Relaxed structures from a DFT study of interstitial H in amorphous In-Ga oxide (In:Ga = 1:2)

They can include metastable forms and reference structures, such as a clean host or a free molecule. Learned potentials proposed many of the starting structures, and made any amorphous part.

A periodic cell (Ga48HIn24O108, charge +1), relaxed in r2SCAN:
181
Lattice="13.1812 0 0 0 13.1812 0 0 0 13.1812" pbc="T T T"
O 5.894 10.755 0.035
Ga 4.015 3.102 0.182
O 8.064 8.615 0.193
In 1.242 8.751 0.248
In 3.725 10.822 0.206
Ga 8.211 0.588 0.282
O 1.617 1.915 0.503
O 2.856 4.501 0.508
O 7.92 5.357 0.654
Ga 9.708 8.75 0.942
O 8.506 12.086 0.945
O 5.275 7.328 0.987
O 3.304 12.74 1.03
Ga 4.872 0.517 1.087
O 8.722 2.184 1.061
In 7.048 3.506 1.079
In 11.868 6.534 1.06
O 1.685 10.576 1.411
Ga 10.48 11.815 1.415
Ga 6.892 11.313 1.512
In 7.274 7.151 1.609
Ga 0.724 12.135 1.637
O 4.5 2.186 1.797
In 10.75 2.181 1.863
O 9.446 7.284 2.038
O 12.289 11.33 2.012
O 2.179 8.059 2.102
Ga 2.357 4.863 2.247
O 12.538 8.098 2.247
O 10.082 10.089 2.171
Ga 1.254 2.036 2.297
O 12.743 2.827 2.329
O 4.192 10.066 2.274
O 0.612 5.601 2.39
O 5.744 12.559 2.355
O 10.441 0.156 2.456
O 11.066 5.116 2.53
O 7.275 9.944 2.594
In 4.305 7.785 2.803
O 1.087 0.291 2.892
Ga 12.093 9.783 3.006
O 6.591 3.488 3.088
Ga 2.369 9.943 3.131
O 2.307 3.252 3.206
Ga 12.619 4.412 3.26
O 3.493 5.828 3.286
Ga 0.862 7.508 3.277
O 6.25 7.36 3.444
Ga 4.669 11.438 3.436
Ga 9.915 6.212 3.498
Ga 8.731 10.152 3.642
In 4.705 2.695 3.765
O 10.245 2.357 3.909
O 0.654 9.534 3.91
O 2.901 11.636 4.029
Ga 9.617 0.39 4.139
O 8.29 5.677 4.122
O 7.915 1.125 4.208
In 8.145 3.361 4.449
O 3.38 8.884 4.39
O 8.824 11.746 4.55
O 8.773 8.571 4.617
O 11.222 9.99 4.602
Ga 1.729 12.95 4.586
O 10.947 6.986 4.769
Ga 7.475 7.235 4.754
O 5.882 11.43 4.803
O 5.083 0.92 4.917
O 1.142 6.707 4.892
Ga 6.731 13.147 4.939
O 12.439 4.365 5.08
O 4.459 3.977 5.326
In 2.911 5.441 5.275
Ga 11.203 2.959 5.548
O 0.32 12.202 5.467
O 2.418 1.141 5.607
O 12.674 1.742 5.616
Ga 10.45 8.604 5.646
O 9.631 3.98 5.779
O 10.348 0.253 5.882
In 12.536 6.327 5.936
In 13.043 10.171 5.89
Ga 3.131 8.708 6.165
Ga 12.154 13.174 6.3
O 7.212 3.226 6.413
O 3.761 6.961 6.429
Ga 4.001 0.774 6.519
O 6.914 7.551 6.507
O 12.13 8.398 6.558
In 9.325 11.713 6.721
O 7.238 12.728 6.745
In 1.057 2.457 6.785
Ga 5.468 3.603 6.815
O 1.921 4.38 6.766
O 1.645 9.521 6.84
In 5.652 11.058 6.817
O 9.444 9.588 6.955
O 11.622 11.36 7.142
Ga 5.383 6.846 7.31
O 4.513 9.369 7.252
Ga 8.899 3.397 7.385
O 4.951 1.993 7.536
O 10.871 2.848 7.55
O 4.281 12.423 7.501
Ga 8.029 8.687 7.675
O 5.244 5.069 7.878
O 0.015 6.401 7.902
O 10.437 7.064 7.936
O 12.244 0.64 8.056
O 7.151 10.295 8.106
O 8.745 1.7 8.217
In 6.761 1.056 8.273
O 2.028 1.37 8.318
Ga 1.207 5.111 8.331
Ga 12.05 7.846 8.438
Ga 10.445 1.032 8.572
O 0.283 3.51 8.62
O 8.531 4.619 8.743
Ga 1.417 9.844 8.68
O 12.792 9.577 8.897
O 1.732 11.649 8.925
O 9.914 12.372 8.945
Ga 11.705 3.491 9.039
Ga 11.548 11.047 9.002
O 5.22 7.392 9.091
O 8.063 7.551 9.051
Ga 4.309 8.986 9.115
Ga 9.549 6.162 9.229
In 0.581 0.141 9.342
O 2.601 8.866 9.589
O 2.254 5.58 9.725
Ga 6.769 11.142 9.724
In 3.627 12.033 9.674
O 6.558 2.545 9.844
O 10.999 4.949 9.825
In 4.462 5.437 9.839
Ga 2.854 1.913 9.863
O 5.034 10.503 9.902
O 6.722 12.931 9.897
O 4.242 0.782 9.956
O 11.089 2.029 10.132
H 2.628 4.171 10.146
Ga 7.571 3.979 10.209
O 11.998 7.55 10.339
O 10.614 10.131 10.396
O 12.359 12.178 10.377
O 3.365 3.551 10.47
Ga 7.105 7.043 10.506
O 6.411 5.351 10.616
O 1.412 1.249 11.016
O 8.865 6.42 11.064
O 7.896 10.609 11.068
In 9.585 11.885 11.076
In 5.737 1.37 11.314
In 12.19 5.764 11.281
Ga 11.643 8.978 11.412
O 6.074 8.223 11.516
Ga 10.03 2.203 11.647
O 8.802 3.608 11.622
O 0.414 4.26 11.607
O 3.885 6.244 11.698
O 2.987 11.948 11.708
O 9.042 0.636 11.791
In 1.999 5.566 12.014
O 13.143 9.852 12.14
Ga 12.651 11.632 12.118
Ga 6.995 9.617 12.309
In 0.119 2.364 12.351
O 3.911 1.471 12.494
Ga 9.149 5.285 12.473
Ga 4.563 7.677 12.543
Ga 2.383 0.308 12.623
O 5.724 3.374 12.715
O 3.22 8.918 12.691
O 0.46 6.83 12.803
O 10.896 11.732 12.782
O 10.94 5.29 12.873
O 11.338 2.175 12.975
O 11.024 8.23 13
O 0.525 12.787 13.089
O 6.398 0.591 13.15

A periodic cell (Ga48HIn24O108, charge +1), relaxed in HSE06:
181
Lattice="13.1812 0 0 0 13.1812 0 0 0 13.1812" pbc="T T T"
O 5.902 10.747 0.03
Ga 4.033 3.117 0.23
O 8.071 8.629 0.195
In 1.282 8.766 0.225
In 3.742 10.84 0.211
Ga 8.195 0.584 0.263
O 1.579 1.9 0.52
O 2.856 4.503 0.512
O 7.939 5.381 0.639
O 8.496 12.095 0.939
O 8.73 2.173 1.041
In 11.943 6.533 1.044
O 5.265 7.336 0.982
Ga 9.713 8.735 0.956
O 3.313 12.746 1.029
Ga 4.868 0.529 1.105
In 7.106 3.531 1.067
O 1.691 10.58 1.414
Ga 10.475 11.808 1.413
Ga 6.89 11.317 1.505
In 7.26 7.17 1.593
Ga 0.719 12.13 1.646
O 4.473 2.181 1.845
In 10.744 2.149 1.856
O 12.284 11.327 2.016
O 9.378 7.319 2.076
O 2.171 8.069 2.089
Ga 2.331 4.861 2.244
O 10.072 10.094 2.168
Ga 1.216 2.035 2.311
O 12.702 2.827 2.32
O 12.507 8.088 2.287
O 4.194 10.07 2.273
O 0.591 5.61 2.357
O 5.74 12.554 2.351
O 10.432 0.146 2.456
O 11.073 5.173 2.513
O 7.265 9.964 2.599
In 4.299 7.776 2.801
O 1.082 0.285 2.906
Ga 12.093 9.785 3.012
O 6.655 3.472 3.069
Ga 2.373 9.948 3.124
O 2.214 3.28 3.208
Ga 12.604 4.421 3.238
O 3.469 5.832 3.278
Ga 0.861 7.528 3.272
O 6.246 7.348 3.427
Ga 4.677 11.432 3.439
Ga 9.914 6.237 3.492
Ga 8.721 10.149 3.64
In 4.825 2.671 3.785
O 10.25 2.357 3.902
O 0.656 9.542 3.906
O 2.908 11.637 4.026
Ga 9.622 0.392 4.141
O 8.305 5.676 4.14
O 7.926 1.123 4.238
O 3.371 8.875 4.374
In 8.181 3.374 4.455
O 8.758 8.581 4.627
O 11.223 9.985 4.606
O 8.819 11.743 4.55
Ga 1.734 12.941 4.598
Ga 7.472 7.232 4.74
O 10.913 6.982 4.805
O 5.877 11.428 4.816
O 5.124 0.907 4.928
O 1.134 6.695 4.867
Ga 6.77 13.117 4.964
O 12.423 4.378 5.054
O 4.462 3.95 5.313
In 2.912 5.424 5.259
Ga 11.219 2.961 5.545
O 0.322 12.2 5.484
O 2.436 1.111 5.639
O 12.69 1.752 5.647
Ga 10.44 8.609 5.655
O 9.651 3.964 5.789
O 10.369 0.231 5.866
In 12.537 6.339 5.91
In 13.033 10.171 5.889
Ga 3.117 8.703 6.148
Ga 12.164 13.179 6.312
O 7.221 3.28 6.389
O 3.753 6.957 6.398
Ga 4.039 0.764 6.516
O 6.895 7.547 6.49
O 12.125 8.402 6.554
In 9.352 11.702 6.703
In 1.083 2.455 6.792
Ga 5.479 3.606 6.812
O 1.921 4.379 6.75
O 1.638 9.53 6.827
In 5.649 11.045 6.82
O 7.263 12.692 6.763
O 9.417 9.589 6.952
O 11.608 11.353 7.149
O 4.491 9.371 7.233
Ga 5.367 6.843 7.293
Ga 8.896 3.383 7.38
O 5.005 1.979 7.525
O 4.315 12.429 7.515
O 10.863 2.821 7.552
Ga 8.009 8.673 7.667
O 5.217 5.069 7.864
O 0.006 6.399 7.871
O 10.433 7.097 7.972
O 12.239 0.614 8.073
O 7.108 10.256 8.117
O 8.736 1.678 8.183
In 6.773 1.024 8.297
O 2.003 1.388 8.349
Ga 1.199 5.117 8.31
Ga 12.06 7.846 8.437
Ga 10.439 1.025 8.579
O 0.268 3.527 8.598
Ga 1.418 9.859 8.666
O 8.543 4.592 8.754
O 12.796 9.582 8.884
O 1.754 11.657 8.939
Ga 11.696 3.485 9.025
O 8.033 7.516 9.024
Ga 11.551 11.046 9.012
O 9.92 12.369 8.97
O 5.192 7.391 9.07
Ga 4.292 8.989 9.091
Ga 9.542 6.151 9.218
In 0.585 0.133 9.348
O 2.588 8.864 9.564
O 2.244 5.576 9.709
Ga 6.752 11.121 9.722
In 3.639 12.046 9.691
O 11.012 4.954 9.809
In 4.446 5.457 9.823
Ga 2.823 1.924 9.894
O 6.6 2.505 9.887
O 5.013 10.496 9.894
O 6.671 12.905 9.898
O 4.214 0.8 9.979
O 11.066 2.037 10.125
H 2.628 4.188 10.121
Ga 7.573 3.972 10.22
O 12.044 7.553 10.347
O 10.633 10.131 10.419
O 12.385 12.162 10.38
O 3.354 3.567 10.45
Ga 7.102 7.027 10.496
O 6.397 5.34 10.589
O 1.389 1.254 11.031
O 8.858 6.413 11.048
O 7.894 10.612 11.061
In 9.589 11.872 11.081
In 5.703 1.375 11.327
In 12.198 5.76 11.259
Ga 11.655 8.965 11.427
O 6.09 8.21 11.515
Ga 10.027 2.197 11.65
O 8.816 3.619 11.629
O 0.415 4.272 11.624
O 3.87 6.264 11.682
O 3.012 11.972 11.721
O 9.046 0.626 11.788
In 2.006 5.56 12.014
Ga 12.65 11.627 12.124
O 13.14 9.849 12.164
Ga 7.004 9.614 12.303
In 0.118 2.382 12.362
O 3.896 1.505 12.52
Ga 9.174 5.302 12.464
Ga 4.567 7.684 12.533
Ga 2.378 0.317 12.642
O 3.245 8.945 12.685
O 5.733 3.38 12.77
O 0.497 6.848 12.8
O 10.896 11.742 12.782
O 10.962 5.328 12.858
O 11.341 2.18 12.967
O 11.03 8.222 13.016
O 6.38 0.6 13.149
O 0.534 12.764 13.097

A periodic cell (Ga48HIn24O108, charge -1), relaxed in r2SCAN:
181
Lattice="13.1812 0 0 0 13.1812 0 0 0 13.1812" pbc="T T T"
O 5.905 10.766 0.042
O 0.22 7.04 0.069
In 1.304 8.869 0.235
In 3.771 10.863 0.244
Ga 8.195 0.569 0.279
O 7.935 8.576 0.255
O 2.897 4.518 0.372
O 1.551 1.894 0.476
H 0.748 6.365 0.531
O 7.932 5.25 0.644
O 5.226 7.254 0.938
Ga 4.856 0.627 1.038
Ga 9.525 8.873 1.03
O 8.523 12.086 0.965
O 8.666 2.143 1.097
In 6.93 3.4 1.089
In 11.477 6.717 1.102
O 3.301 12.786 1.091
O 1.71 10.626 1.417
Ga 10.481 11.831 1.436
Ga 6.882 11.36 1.514
In 7.225 6.986 1.564
O 4.838 2.349 1.689
Ga 0.691 12.141 1.651
In 10.706 2.172 1.913
O 9.459 7.285 2.043
O 12.274 11.283 1.987
Ga 2.504 4.754 2.124
O 2.143 8.121 2.121
O 10.031 10.145 2.244
Ga 1.243 2.034 2.27
O 12.731 2.829 2.349
O 4.195 10.081 2.279
O 5.727 12.601 2.336
O 0.748 5.522 2.383
O 10.467 0.141 2.527
O 12.398 8.015 2.501
O 11.056 5.162 2.584
O 7.267 10.017 2.625
In 4.304 7.821 2.753
O 1.05 0.294 2.905
O 2.428 3.164 3.12
O 6.702 3.594 3.13
Ga 12.106 9.783 3.08
Ga 12.639 4.441 3.231
O 3.534 5.834 3.184
Ga 0.85 7.357 3.187
Ga 2.352 9.948 3.165
O 6.26 7.384 3.389
Ga 4.668 11.483 3.422
Ga 9.916 6.239 3.59
In 4.822 2.696 3.696
Ga 8.701 10.212 3.701
O 0.65 9.69 3.933
O 10.246 2.381 3.959
O 2.914 11.656 4.038
Ga 9.629 0.421 4.194
O 7.923 1.139 4.215
O 8.282 5.725 4.169
O 3.403 8.893 4.387
In 8.232 3.389 4.479
O 8.775 8.611 4.623
O 8.767 11.795 4.618
Ga 1.729 12.953 4.586
Ga 7.461 7.296 4.734
O 11.199 10.041 4.65
O 5.867 11.423 4.806
O 5.114 0.908 4.873
O 1.174 6.758 4.872
O 10.89 6.986 4.901
Ga 6.776 13.111 4.926
O 12.468 4.417 5.059
O 4.559 4.008 5.235
In 2.981 5.462 5.16
O 0.34 12.23 5.507
O 2.427 1.116 5.641
O 12.669 1.75 5.608
Ga 11.27 3.023 5.651
Ga 10.463 8.643 5.703
O 9.708 4.035 5.834
O 10.359 0.246 5.926
In 13.067 10.194 5.917
In 12.575 6.377 5.955
Ga 3.141 8.695 6.161
Ga 12.17 0.009 6.325
O 7.296 3.216 6.407
O 3.807 6.956 6.376
Ga 4.057 0.798 6.471
O 1.983 4.356 6.546
O 6.905 7.604 6.485
O 12.147 8.443 6.592
In 1.09 2.465 6.745
Ga 5.549 3.624 6.727
In 5.633 11.062 6.825
In 9.322 11.732 6.788
O 7.222 12.719 6.751
O 1.679 9.542 6.852
O 9.434 9.61 6.979
O 11.652 11.362 7.171
Ga 5.4 6.844 7.305
O 4.501 9.373 7.268
Ga 8.981 3.408 7.438
O 4.981 2.037 7.469
O 4.309 12.476 7.507
O 10.894 2.848 7.674
Ga 8.019 8.694 7.678
O 5.376 5.063 7.82
O 0.172 6.522 7.875
O 10.504 7.088 7.992
O 12.283 0.633 8.075
Ga 1.301 5.113 8.112
O 7.143 10.303 8.11
In 6.758 1.078 8.228
O 8.738 1.672 8.173
O 0.171 3.67 8.239
O 2.004 1.56 8.441
Ga 10.453 1.054 8.549
Ga 12.117 7.834 8.511
Ga 1.466 9.856 8.696
O 8.55 4.642 8.753
O 12.843 9.58 8.947
O 1.8 11.666 8.931
O 9.912 12.361 8.931
Ga 11.591 11.047 9.019
O 5.295 7.393 9.076
O 8.113 7.571 9.05
Ga 4.327 8.956 9.139
In 0.645 0.157 9.338
Ga 11.854 3.435 9.282
O 2.553 5.476 9.309
Ga 9.632 6.151 9.285
O 2.617 8.845 9.61
Ga 6.756 11.128 9.731
In 3.68 12.129 9.695
O 6.565 2.552 9.786
In 4.538 5.236 9.792
O 11.016 4.972 9.862
O 5.016 10.516 9.894
O 6.655 12.922 9.854
O 4.212 0.909 9.961
Ga 2.818 2.083 10.02
O 10.997 1.889 10.152
Ga 7.603 3.959 10.199
Ga 7.063 7.039 10.43
O 11.998 7.511 10.429
O 10.627 10.149 10.403
O 12.405 12.18 10.373
O 6.437 5.324 10.6
O 12.998 3.543 10.927
O 3.387 3.575 10.951
O 1.488 1.125 11.067
O 8.821 6.422 11.076
O 7.875 10.596 11.086
In 9.571 11.881 11.062
In 5.796 1.335 11.277
In 12.411 5.614 11.291
In 1.982 5.354 11.419
Ga 11.588 8.949 11.442
O 3.855 6.257 11.527
O 6.042 8.208 11.489
O 8.819 3.57 11.605
Ga 9.998 2.138 11.662
O 3.054 11.95 11.742
O 8.954 0.6 11.762
Ga 12.619 11.617 12.115
O 13.11 9.84 12.152
In 0.004 2.118 12.333
Ga 6.938 9.586 12.305
Ga 9.164 5.242 12.429
O 5.856 3.316 12.513
Ga 4.507 7.604 12.482
Ga 2.408 0.304 12.649
O 3.971 1.418 12.568
O 3.261 8.947 12.712
Ga 4.031 3.267 12.84
O 10.956 5.342 12.839
O 10.875 11.77 12.786
O 6.402 0.504 13.109
O 11.232 2.033 13.054
O 10.858 8.422 13.064
O 0.487 12.776 13.093

A periodic cell (Ga48HIn24O108, charge -1), relaxed in HSE06:
181
Lattice="13.1812 0 0 0 13.1812 0 0 0 13.1812" pbc="T T T"
O 5.899 10.753 0.035
O 0.233 7.068 0.093
In 1.313 8.888 0.238
In 3.773 10.877 0.25
Ga 8.174 0.562 0.265
O 7.925 8.583 0.265
O 2.912 4.52 0.371
O 1.507 1.879 0.482
H 0.756 6.38 0.528
O 7.915 5.256 0.639
O 5.212 7.261 0.937
Ga 4.85 0.64 1.047
Ga 9.519 8.875 1.033
O 8.507 12.089 0.957
O 8.653 2.133 1.082
In 6.931 3.397 1.097
In 11.486 6.747 1.099
O 3.305 12.797 1.081
O 1.712 10.63 1.423
Ga 10.47 11.824 1.431
In 7.211 6.99 1.546
Ga 6.872 11.359 1.503
O 4.901 2.328 1.747
Ga 0.682 12.133 1.658
In 10.693 2.146 1.905
O 9.456 7.289 2.033
O 12.263 11.275 1.981
Ga 2.516 4.721 2.122
O 2.146 8.134 2.122
O 10.005 10.155 2.238
Ga 1.213 2.022 2.276
O 12.699 2.817 2.348
O 4.194 10.083 2.28
O 5.72 12.589 2.328
O 0.756 5.502 2.362
O 10.453 0.134 2.522
O 12.419 8.019 2.519
O 11.077 5.21 2.576
O 7.248 10.035 2.632
In 4.303 7.817 2.756
O 1.046 0.28 2.919
O 2.388 3.153 3.107
O 6.759 3.601 3.136
Ga 0.872 7.304 3.145
Ga 12.136 9.789 3.092
Ga 12.632 4.436 3.211
O 3.513 5.834 3.187
Ga 2.357 9.955 3.169
O 6.265 7.369 3.372
Ga 4.685 11.471 3.428
Ga 9.925 6.267 3.583
In 4.939 2.655 3.734
Ga 8.685 10.219 3.696
O 10.25 2.386 3.945
O 0.658 9.767 3.945
O 2.934 11.663 4.039
Ga 9.636 0.431 4.192
O 8.309 5.735 4.182
O 7.934 1.14 4.251
O 3.408 8.895 4.379
In 8.271 3.403 4.486
O 8.772 8.617 4.608
O 11.206 10.043 4.645
O 8.755 11.8 4.618
Ga 1.745 12.945 4.6
Ga 7.465 7.298 4.72
O 1.184 6.758 4.846
O 5.872 11.411 4.823
O 5.164 0.882 4.899
O 10.88 6.997 4.916
O 12.464 4.438 5.037
Ga 6.826 13.071 4.953
O 4.554 3.961 5.24
In 2.995 5.438 5.157
O 0.362 12.242 5.548
O 12.692 1.768 5.642
O 2.456 1.096 5.667
Ga 11.299 3.039 5.664
Ga 10.459 8.658 5.699
O 9.735 4.024 5.842
O 10.387 0.226 5.902
In 12.592 6.409 5.911
In 13.062 10.206 5.921
Ga 3.13 8.69 6.147
Ga 12.185 0.023 6.337
O 3.809 6.954 6.345
O 7.314 3.28 6.389
Ga 4.095 0.782 6.479
O 1.968 4.362 6.537
O 6.9 7.6 6.47
O 12.142 8.453 6.587
Ga 5.566 3.619 6.734
In 1.126 2.46 6.76
O 1.67 9.536 6.847
In 5.635 11.044 6.83
In 9.352 11.733 6.778
O 7.254 12.678 6.775
O 9.403 9.619 6.957
O 11.641 11.36 7.178
Ga 5.396 6.847 7.285
O 4.483 9.372 7.253
Ga 8.987 3.404 7.435
O 5.044 2.013 7.47
O 4.341 12.469 7.523
O 10.902 2.844 7.682
Ga 8.017 8.679 7.678
O 5.343 5.066 7.803
O 0.123 6.5 7.846
O 10.465 7.151 8.031
O 12.281 0.614 8.094
O 8.747 1.651 8.113
Ga 1.274 5.116 8.1
O 7.104 10.257 8.126
In 6.788 1.038 8.253
O 0.19 3.648 8.26
O 2.004 1.553 8.456
Ga 12.106 7.838 8.507
Ga 10.454 1.052 8.557
Ga 1.461 9.864 8.688
O 8.557 4.619 8.766
O 12.84 9.585 8.935
O 1.817 11.668 8.943
O 9.914 12.361 8.945
O 8.069 7.537 9.035
Ga 11.593 11.055 9.028
O 5.261 7.39 9.055
Ga 4.309 8.959 9.118
In 0.654 0.148 9.341
Ga 11.85 3.437 9.283
O 2.525 5.503 9.29
Ga 9.617 6.147 9.28
O 2.605 8.847 9.595
Ga 6.742 11.104 9.733
In 3.688 12.13 9.71
O 6.629 2.496 9.82
O 11.028 4.994 9.834
In 4.505 5.291 9.762
O 4.998 10.506 9.892
O 6.628 12.893 9.858
O 4.199 0.91 9.986
Ga 2.806 2.081 10.035
O 10.966 1.902 10.149
Ga 7.597 3.954 10.211
Ga 7.051 7.016 10.434
O 12.018 7.521 10.432
O 10.638 10.159 10.417
O 12.426 12.173 10.374
O 6.406 5.308 10.565
O 12.948 3.541 10.943
O 3.379 3.596 10.918
O 1.472 1.132 11.073
O 8.796 6.403 11.07
O 7.869 10.588 11.085
In 9.564 11.87 11.065
In 5.778 1.332 11.286
In 12.395 5.617 11.284
In 1.96 5.397 11.389
Ga 11.596 8.951 11.446
O 3.835 6.273 11.52
O 6.043 8.19 11.494
O 8.827 3.579 11.61
Ga 9.986 2.133 11.668
O 8.956 0.587 11.763
O 3.071 11.971 11.752
Ga 12.612 11.617 12.119
O 13.105 9.843 12.169
In 13.173 2.131 12.335
Ga 6.933 9.576 12.301
Ga 9.16 5.247 12.436
O 5.857 3.316 12.529
Ga 4.493 7.613 12.483
O 3.952 1.459 12.59
Ga 2.401 0.316 12.659
O 3.259 8.965 12.715
Ga 4.03 3.312 12.777
O 10.949 5.386 12.833
O 10.868 11.777 12.782
O 6.382 0.499 13.098
O 11.225 2.032 13.053
O 10.85 8.435 13.066
O 0.492 12.756 13.099

A periodic cell (Ga48HIn24O108, charge -1), relaxed in r2SCAN:
181
Lattice="13.1812 0 0 0 13.1812 0 0 0 13.1812" pbc="T T T"
O 5.865 10.771 0.02
O 7.995 8.582 0.228
In 1.242 8.687 0.207
In 3.701 10.849 0.234
Ga 8.222 0.605 0.251
O 2.895 4.45 0.43
O 1.565 1.884 0.481
O 7.83 5.251 0.702
Ga 9.652 8.762 0.93
O 8.526 12.103 0.917
Ga 4.836 0.602 1.049
In 11.8 6.568 0.992
O 5.242 7.292 1.014
O 8.668 2.172 1.1
O 3.268 12.767 1.083
In 6.887 3.382 1.155
O 1.679 10.548 1.403
Ga 10.482 11.817 1.4
Ga 6.866 11.4 1.462
In 7.253 7.058 1.607
Ga 0.743 12.117 1.642
O 4.816 2.322 1.712
In 10.715 2.196 1.868
O 9.487 7.23 1.956
O 12.288 11.313 1.969
O 2.216 8.038 2.063
O 10.051 10.095 2.145
Ga 2.471 4.763 2.184
O 12.584 8.072 2.204
Ga 1.257 1.996 2.274
O 12.745 2.795 2.321
O 4.194 10.07 2.281
O 5.714 12.602 2.345
O 0.719 5.529 2.375
O 10.459 0.16 2.455
O 11.114 5.128 2.488
O 7.219 10.042 2.572
O 1.073 0.268 2.913
In 4.321 7.76 2.852
Ga 12.167 9.77 2.973
O 2.409 3.143 3.136
Ga 2.38 9.933 3.13
O 6.63 3.579 3.187
Ga 12.661 4.403 3.211
Ga 0.915 7.395 3.18
O 3.53 5.775 3.265
O 6.296 7.385 3.443
Ga 4.69 11.445 3.435
Ga 9.956 6.22 3.462
Ga 8.685 10.194 3.593
In 4.745 2.668 3.732
O 10.243 2.386 3.917
O 0.671 9.559 3.891
O 2.92 11.637 4.029
Ga 9.626 0.4 4.132
O 8.346 5.699 4.116
O 7.923 1.13 4.229
O 3.364 8.878 4.389
In 8.19 3.386 4.483
O 8.806 8.581 4.499
O 8.832 11.769 4.522
O 11.282 10.025 4.552
Ga 1.755 12.942 4.605
O 10.982 7.012 4.728
O 1.191 6.741 4.849
Ga 7.513 7.244 4.766
O 5.891 11.404 4.824
O 5.098 0.877 4.898
Ga 6.756 13.111 4.932
O 12.427 4.393 5.018
O 4.476 3.901 5.328
In 2.997 5.445 5.291
Ga 10.463 8.659 5.532
O 0.329 12.199 5.459
O 12.698 1.772 5.634
Ga 11.236 2.991 5.559
O 2.418 1.079 5.705
O 9.664 4.005 5.825
O 10.384 0.266 5.86
In 12.605 6.348 5.88
In 13.069 10.163 5.879
O 4.14 6.976 6.129
Ga 3.16 8.6 6.173
Ga 12.19 0.014 6.296
O 7.249 3.229 6.435
Ga 4.053 0.74 6.516
O 7.077 7.496 6.544
O 1.885 4.374 6.631
O 12.086 8.394 6.553
In 9.36 11.744 6.71
O 7.294 12.685 6.739
Ga 5.493 3.581 6.816
O 1.673 9.503 6.816
O 9.456 9.645 6.823
In 5.726 10.972 6.847
In 1.06 2.502 6.866
O 11.644 11.386 7.129
O 4.487 9.354 7.28
Ga 8.915 3.403 7.426
H 1.992 6.764 7.428
Ga 5.52 6.806 7.354
O 5.02 1.949 7.517
O 4.391 12.407 7.522
O 10.906 2.873 7.58
Ga 8.307 8.566 7.768
O 5.216 5.026 7.895
O 12.706 6.198 7.939
O 12.315 0.653 8.06
Ga 1.274 5.435 8.14
O 10.095 7.421 8.142
O 7.251 10.205 8.131
In 6.819 1.013 8.246
O 8.801 1.681 8.205
O 2.07 1.525 8.446
Ga 11.919 7.872 8.416
Ga 10.532 1.1 8.593
O 0.322 3.687 8.554
Ga 1.422 9.87 8.647
O 8.45 4.612 8.77
O 12.789 9.591 8.859
O 1.779 11.687 8.86
Ga 11.773 3.65 9
Ga 11.592 11.102 8.996
O 9.979 12.423 8.963
O 5.093 7.33 9.101
O 7.803 7.447 9.085
Ga 4.267 8.964 9.134
Ga 9.388 6.179 9.321
In 0.667 0.183 9.353
O 2.173 5.561 9.728
O 2.569 8.955 9.653
Ga 6.791 11.056 9.711
In 3.667 12.078 9.667
O 6.601 2.453 9.813
O 10.876 5.005 9.82
In 4.269 5.36 9.834
O 5.035 10.491 9.88
O 6.707 12.86 9.863
O 4.186 0.858 9.995
Ga 2.846 2.102 10.026
O 11.159 2.116 10.138
Ga 7.469 3.954 10.242
O 11.951 7.578 10.318
O 10.624 10.171 10.368
O 12.441 12.19 10.368
O 6.251 5.277 10.612
Ga 6.899 6.978 10.557
O 3.442 3.565 10.97
O 1.41 1.263 11.07
O 8.691 6.403 11.138
O 7.895 10.575 11.104
In 9.566 11.892 11.063
In 5.79 1.254 11.279
In 12.136 5.783 11.256
Ga 11.63 9.004 11.392
Ga 10.022 2.232 11.597
O 8.769 3.597 11.598
O 0.241 4.197 11.61
O 5.975 8.227 11.555
O 9.033 0.656 11.746
O 3.8 6.274 11.708
O 2.998 11.969 11.712
In 1.961 5.36 11.857
O 13.137 9.841 12.134
Ga 12.658 11.624 12.112
Ga 6.944 9.593 12.331
In 0.04 2.31 12.356
O 5.889 3.269 12.542
Ga 9.049 5.238 12.51
Ga 2.372 0.318 12.642
O 3.973 1.389 12.579
Ga 4.475 7.659 12.593
O 3.2 8.961 12.694
Ga 4.069 3.235 12.835
O 10.85 5.314 12.838
O 0.411 6.775 12.766
O 10.897 11.751 12.757
O 11.264 2.153 12.989
O 10.972 8.282 12.971
O 6.417 0.481 13.127
O 0.518 12.766 13.097
